Relaxed structures: Pm-3m KMgH3(110) on C2/m Ga2O3(100)

3 cells of KMgH3(110) on 4 of Ga2O3(100), with [1-10] along [001]; the film is strained by +3.3% and +2.0% in the plane and −0.4% along its normal. The learned potential PET-MAD placed the film on the substrate, for up to three pairs of terminations. DFT then relaxed up to 6 Å on each side of the interface, with the rest of the substrate held and the rest of the film rigid, and the same atoms of each slab alone.

The interface (64 Ga, 63 H, 21 K, 21 Mg and 96 O atoms), relaxed in r2SCAN+rVV10:
265
Lattice="0 5.807 0 -12.1587 0 0 0 0 56" pbc="T T F"
O -10.641 1.219 6.835
O -7.601 1.219 6.835
O -4.562 1.219 6.835
O -1.522 1.219 6.835
O -10.639 4.522 6.854
O -7.599 4.522 6.854
O -4.56 4.522 6.854
O -1.52 4.522 6.854
Ga -9.121 5.777 7.112
Ga -6.081 5.777 7.112
Ga -3.042 5.777 7.112
Ga -0.002 5.777 7.112
Ga -10.639 2.866 7.713
Ga -7.6 2.866 7.713
Ga -4.56 2.866 7.713
Ga -1.52 2.866 7.713
O -9.12 2.854 8.775
O -6.08 2.854 8.775
O -3.04 2.854 8.775
O 0 2.854 8.775
O -9.119 5.8 9.003
O -6.079 5.8 9.003
O -3.04 5.8 9.003
O 0 5.8 9.003
Ga -10.639 5.769 10.018
Ga -7.599 5.769 10.018
Ga -4.559 5.769 10.018
Ga -1.52 5.769 10.018
Ga -9.121 2.958 10.724
Ga -6.081 2.958 10.724
Ga -3.042 2.958 10.724
Ga -0.002 2.958 10.724
O -10.64 1.573 10.928
O -7.6 1.573 10.928
O -4.561 1.573 10.928
O -1.521 1.573 10.928
O -10.641 4.153 10.859
O -7.601 4.153 10.859
O -4.561 4.153 10.859
O -1.522 4.153 10.859
O -9.119 2.749 12.747
O -6.079 2.749 12.747
O -3.04 2.749 12.747
O 0 2.749 12.747
O -9.119 0.141 12.835
O -6.079 0.141 12.835
O -3.04 0.141 12.835
O 0 0.141 12.835
Ga -10.639 1.353 12.915
Ga -7.599 1.353 12.915
Ga -4.559 1.353 12.915
Ga -1.52 1.353 12.915
Ga -9.119 4.341 13.723
Ga -6.079 4.341 13.723
Ga -3.04 4.341 13.723
Ga 0 4.341 13.723
O -10.639 1.485 14.845
O -7.599 1.485 14.845
O -4.559 1.485 14.845
O -1.52 1.485 14.845
O -10.639 4.299 14.762
O -7.599 4.299 14.762
O -4.559 4.299 14.762
O -1.52 4.299 14.762
Ga -9.119 1.442 15.884
Ga -6.079 1.442 15.884
Ga -3.04 1.442 15.884
Ga 0 1.442 15.884
Ga -10.639 4.431 16.692
Ga -7.599 4.431 16.692
Ga -4.559 4.431 16.692
Ga -1.52 4.431 16.692
O -9.119 5.643 16.772
O -6.079 5.643 16.772
O -3.04 5.643 16.772
O 0 5.643 16.772
O -9.119 3.035 16.86
O -6.079 3.035 16.86
O -3.04 3.035 16.86
O 0 3.035 16.86
O -10.639 4.206 18.689
O -7.599 4.206 18.689
O -4.559 4.206 18.689
O -1.52 4.206 18.689
O -10.639 1.599 18.777
O -7.599 1.599 18.777
O -4.559 1.599 18.777
O -1.52 1.599 18.777
Ga -9.119 2.811 18.857
Ga -6.079 2.811 18.857
Ga -3.04 2.811 18.857
Ga 0 2.811 18.857
Ga -10.639 5.799 19.664
Ga -7.599 5.799 19.664
Ga -4.559 5.799 19.664
Ga -1.52 5.799 19.664
O -9.119 5.756 20.703
O -6.079 5.756 20.703
O -3.04 5.756 20.703
O 0 5.756 20.703
O -9.119 2.943 20.787
O -6.079 2.943 20.787
O -3.04 2.943 20.787
O 0 2.943 20.787
Ga -10.639 2.9 21.826
Ga -7.599 2.9 21.826
Ga -4.559 2.9 21.826
Ga -1.52 2.9 21.826
Ga -9.119 0.081 22.633
Ga -6.079 0.081 22.633
Ga -3.04 0.081 22.633
Ga 0 0.081 22.633
O -10.639 1.293 22.713
O -7.599 1.293 22.713
O -4.559 1.293 22.713
O -1.52 1.293 22.713
O -10.639 4.492 22.801
O -7.599 4.492 22.801
O -4.559 4.492 22.801
O -1.52 4.492 22.801
O -12.143 5.676 24.634
O -9.12 5.658 24.615
O -6.078 5.658 24.615
O -3.054 5.676 24.634
O -12.143 3.058 24.719
O -9.113 3.054 24.705
O -6.084 3.054 24.705
O -3.054 3.058 24.719
Ga -10.633 4.268 24.792
Ga -7.599 4.263 24.789
Ga -4.565 4.267 24.792
Ga -1.519 4.257 24.779
Ga -9.136 1.444 25.564
Ga -6.061 1.444 25.564
Ga -12.153 1.457 25.622
Ga -3.044 1.457 25.622
O -7.599 1.346 26.573
O -1.519 1.476 26.633
O -10.614 1.421 26.653
O -4.583 1.421 26.652
O -10.59 4.393 26.725
O -7.599 4.392 26.719
O -4.607 4.393 26.725
O -1.519 4.427 26.672
Ga -12.156 4.436 27.699
Ga -3.041 4.436 27.699
Ga -9.095 4.298 27.78
Ga -6.102 4.298 27.78
Ga -7.598 1.312 28.441
Ga -10.696 1.508 28.587
Ga -4.502 1.508 28.587
Ga -1.519 1.523 28.587
O -12.145 2.852 28.633
O -3.052 2.852 28.633
O -3.025 0.196 28.653
O -0.014 0.196 28.653
O -9.011 2.67 28.671
O -6.186 2.67 28.671
O -9.064 0.006 28.907
O -6.132 0.006 28.906
H -10.539 1.604 30.21
H -4.658 1.605 30.21
H -1.519 1.681 30.274
K -7.597 3.303 31.024
Mg -9.611 0.329 31.081
Mg -5.583 0.329 31.082
H -7.597 0.616 31.163
K -11.788 3.242 31.261
K -3.406 3.242 31.261
H -11.751 0.064 31.502
H -3.443 0.064 31.502
Mg -1.517 0.323 31.495
H -9.515 4.607 32.335
H -5.679 4.607 32.335
H -9.627 1.752 32.583
H -5.566 1.752 32.584
H -1.517 4.542 32.661
H -1.517 1.73 32.82
K -7.596 0.327 33.928
Mg -9.599 3.187 33.946
H -7.596 3.223 33.948
Mg -5.594 3.187 33.947
K -11.6 0.305 34.049
K -3.592 0.304 34.049
H -11.614 3.236 34.03
H -3.578 3.236 34.03
Mg -1.517 3.207 34.078
H -9.598 4.686 35.334
H -5.595 4.686 35.334
H -9.602 1.768 35.398
H -5.591 1.768 35.398
H -1.517 4.676 35.426
H -1.517 1.791 35.471
H -11.649 0.317 36.797
Mg -9.623 0.317 36.797
H -7.596 0.317 36.797
Mg -5.57 0.317 36.797
H -3.543 0.317 36.797
Mg -1.517 0.317 36.797
K -11.649 3.22 36.797
K -7.596 3.22 36.797
K -3.543 3.22 36.797
H -9.623 1.769 38.196
H -5.57 1.769 38.196
H -1.517 1.769 38.196
H -9.623 4.672 38.196
H -5.57 4.672 38.196
H -1.517 4.672 38.196
K -11.649 0.317 39.596
K -7.596 0.317 39.596
K -3.543 0.317 39.596
H -11.649 3.22 39.596
Mg -9.623 3.22 39.596
H -7.596 3.22 39.596
Mg -5.57 3.22 39.596
H -3.543 3.22 39.596
Mg -1.517 3.22 39.596
H -9.623 1.769 40.995
H -5.57 1.769 40.995
H -1.517 1.769 40.995
H -9.623 4.672 40.995
H -5.57 4.672 40.995
H -1.517 4.672 40.995
H -11.649 0.317 42.394
Mg -9.623 0.317 42.394
H -7.596 0.317 42.394
Mg -5.57 0.317 42.394
H -3.543 0.317 42.394
Mg -1.517 0.317 42.394
K -11.649 3.22 42.394
K -7.596 3.22 42.394
K -3.543 3.22 42.394
H -9.623 1.769 43.794
H -5.57 1.769 43.794
H -1.517 1.769 43.794
H -9.623 4.672 43.794
H -5.57 4.672 43.794
H -1.517 4.672 43.794
K -11.651 0.279 45.161
K -7.598 0.279 45.161
K -3.545 0.279 45.161
H -11.651 3.229 45.195
Mg -9.623 3.203 45.213
H -7.598 3.229 45.195
Mg -5.57 3.203 45.213
H -3.545 3.229 45.195
Mg -1.517 3.203 45.213
H -9.625 1.714 46.454
H -5.572 1.714 46.454
H -1.52 1.714 46.454
H -9.626 4.572 46.716
H -5.573 4.572 46.716
H -1.52 4.572 46.716
H -11.654 0.153 47.866
H -7.601 0.153 47.866
H -3.548 0.153 47.866
Mg -9.623 0.428 47.854
Mg -5.57 0.428 47.854
Mg -1.518 0.428 47.854
K -11.651 3.101 48.219
K -7.598 3.101 48.219
K -3.546 3.101 48.219
H -9.624 1.619 49.224
H -5.571 1.619 49.224
H -1.518 1.619 49.224

The strained slab of Pm-3m KMgH3(110) alone (63 H, 21 K and 21 Mg atoms), relaxed in r2SCAN+rVV10:
105
Lattice="0 5.807 0 -12.1587 0 0 0 0 33.6" pbc="T T F"
H -9.62 1.658 7.199
H -5.567 1.658 7.198
H -1.514 1.658 7.199
K -11.647 3.088 8.178
K -7.594 3.091 8.174
K -3.54 3.088 8.177
H -7.593 0.15 8.508
H -11.646 0.152 8.509
H -3.541 0.152 8.509
Mg -9.619 0.427 8.539
Mg -5.567 0.427 8.539
Mg -1.513 0.427 8.54
H -9.619 4.555 9.64
H -5.568 4.555 9.64
H -1.514 4.555 9.64
H -9.62 1.696 9.952
H -5.567 1.696 9.952
H -1.514 1.696 9.952
K -11.645 0.28 11.235
K -7.593 0.279 11.235
K -3.541 0.28 11.235
H -11.645 3.217 11.183
Mg -9.619 3.202 11.178
H -7.593 3.217 11.183
Mg -5.566 3.202 11.178
H -3.54 3.217 11.183
Mg -1.513 3.202 11.178
H -9.619 1.78 12.626
H -5.566 1.78 12.626
H -1.513 1.78 12.626
H -9.618 4.684 12.557
H -5.566 4.684 12.557
H -1.513 4.684 12.557
H -11.644 0.32 13.992
Mg -9.618 0.32 13.992
H -7.591 0.32 13.992
Mg -5.565 0.32 13.992
H -3.539 0.32 13.992
Mg -1.512 0.32 13.992
K -11.644 3.223 13.992
K -7.591 3.223 13.992
K -3.539 3.223 13.992
H -9.618 1.772 15.391
H -5.565 1.772 15.391
H -1.512 1.772 15.391
H -9.618 4.675 15.391
H -5.565 4.675 15.391
H -1.512 4.675 15.391
K -11.644 0.32 16.79
K -7.591 0.32 16.79
K -3.539 0.32 16.79
H -11.644 3.223 16.79
Mg -9.618 3.223 16.79
H -7.591 3.223 16.79
Mg -5.565 3.223 16.79
H -3.539 3.223 16.79
Mg -1.512 3.223 16.79
H -9.618 1.772 18.19
H -5.565 1.772 18.19
H -1.512 1.772 18.19
H -9.618 4.675 18.19
H -5.565 4.675 18.19
H -1.512 4.675 18.19
H -11.644 0.32 19.589
Mg -9.618 0.32 19.589
H -7.591 0.32 19.589
Mg -5.565 0.32 19.589
H -3.539 0.32 19.589
Mg -1.512 0.32 19.589
K -11.644 3.223 19.589
K -7.591 3.223 19.589
K -3.539 3.223 19.589
H -9.618 1.772 20.989
H -5.565 1.772 20.989
H -1.512 1.772 20.989
H -9.618 4.675 20.989
H -5.565 4.675 20.989
H -1.512 4.675 20.989
K -11.646 0.281 22.356
K -7.593 0.281 22.356
K -3.541 0.281 22.356
H -11.646 3.232 22.39
Mg -9.618 3.206 22.408
H -7.594 3.232 22.39
Mg -5.566 3.206 22.408
H -3.541 3.232 22.39
Mg -1.513 3.206 22.408
H -9.621 1.717 23.648
H -5.568 1.717 23.648
H -1.515 1.717 23.648
H -9.621 4.575 23.911
H -5.568 4.575 23.911
H -1.515 4.575 23.911
Mg -9.619 0.431 25.049
Mg -5.566 0.431 25.049
Mg -1.513 0.431 25.049
H -11.649 0.156 25.06
H -7.596 0.156 25.06
H -3.543 0.156 25.06
K -11.647 3.104 25.413
K -7.594 3.104 25.413
K -3.541 3.104 25.413
H -9.62 1.622 26.419
H -5.567 1.622 26.419
H -1.514 1.622 26.419
